Relaxed structures: Al0.0625Ga0.9375As/In0.5625Ga0.4375As0.3125P0.6875 on GaAs(001)

Each layer is strained to the substrate's lattice, and an alloy is one quasirandom cell.

A superlattice of the two layers (Al2As33Ga33In13P15), relaxed in r2SCAN:
96
Lattice="7.9917 0 0 0 7.9917 0 0 0 34.5072" pbc="T T T"
Ga 3.991 0.01 0.693
Ga 0.003 4.009 0.738
Ga 3.982 3.983 0.736
Al 7.987 7.959 0.705
As 5.988 0.016 2.114
As 5.988 3.978 2.136
As 1.995 7.983 2.119
As 1.994 3.999 2.154
Ga 1.994 1.988 3.541
Ga 5.984 5.997 3.523
Ga 5.991 1.993 3.553
Ga 2.003 5.999 3.554
As 7.982 5.996 4.945
As -0.001 1.993 4.957
As 3.99 1.995 4.958
As 4 5.994 4.959
Ga 3.995 -0.001 6.372
Ga 3.994 3.994 6.368
Ga 7.988 3.997 6.362
Ga 7.988 7.989 6.365
As 5.995 0 7.777
As 1.994 3.996 7.777
As 5.992 3.994 7.78
As 1.992 7.99 7.776
Ga 1.993 1.996 9.189
Ga 5.995 1.995 9.191
Ga 1.993 5.994 9.188
Ga 5.995 5.995 9.189
As 3.994 1.987 10.596
As 7.99 1.993 10.61
As -0.001 5.998 10.607
As 3.993 6.004 10.591
Ga 3.998 3.999 11.979
Ga 7.988 3.997 12.014
Al 0.002 7.99 12.028
Ga 3.992 7.988 12.027
As 1.996 0 13.45
As 2.016 3.997 13.397
As 5.974 4.004 13.407
As 5.994 7.984 13.437
Ga 2.016 2.024 14.837
Ga 5.975 2.01 14.82
Ga 2.01 5.968 14.838
Ga 5.982 5.982 14.852
As 7.982 2.081 16.194
As 0.009 5.91 16.231
As 4.006 2.008 16.267
As 3.986 5.987 16.282
In 0.025 0.018 17.747
Ga 3.987 0.008 17.68
Ga 4.035 3.992 17.707
Ga 7.957 3.976 17.711
P 5.991 4.007 19.043
As 2.007 3.922 19.096
As 2.134 0.091 19.242
As 5.874 7.975 19.177
Ga 2.086 2.057 20.669
In 5.921 2.078 20.675
In 5.949 5.908 20.725
In 2.029 5.953 20.709
As 0.114 2.006 22.079
P 3.887 2.127 22.192
P 0.008 5.99 22.185
P 3.97 5.882 22.301
In 3.94 0.037 23.652
In 0.061 4.009 23.719
Ga 3.937 3.977 23.672
In 0.07 7.981 23.713
P 5.872 3.975 24.998
P 5.982 0.019 25.11
P 2.128 3.992 25.207
P 2.029 0.011 25.329
Ga 2.047 2.046 26.609
In 5.955 2.034 26.589
Ga 2.087 5.955 26.574
In 5.906 5.958 26.551
P 0.096 2.122 27.944
As 0.098 5.873 27.966
P 3.905 2.007 28.077
P 3.891 5.985 28.093
Ga 3.928 0.006 29.383
In 0.064 0.055 29.381
Ga 0.013 3.936 29.437
Ga 3.983 3.987 29.414
P 5.986 3.99 30.7
As 5.894 7.98 30.783
As 2.01 3.91 30.88
As 2.096 0.09 30.973
In 5.926 2.053 32.323
In 5.973 5.923 32.347
Ga 2.069 2.029 32.428
In 2.005 5.968 32.452
As 0.066 2.001 33.829
P 3.927 2.023 33.883
P 7.957 5.974 33.927
P 4.018 5.969 33.953
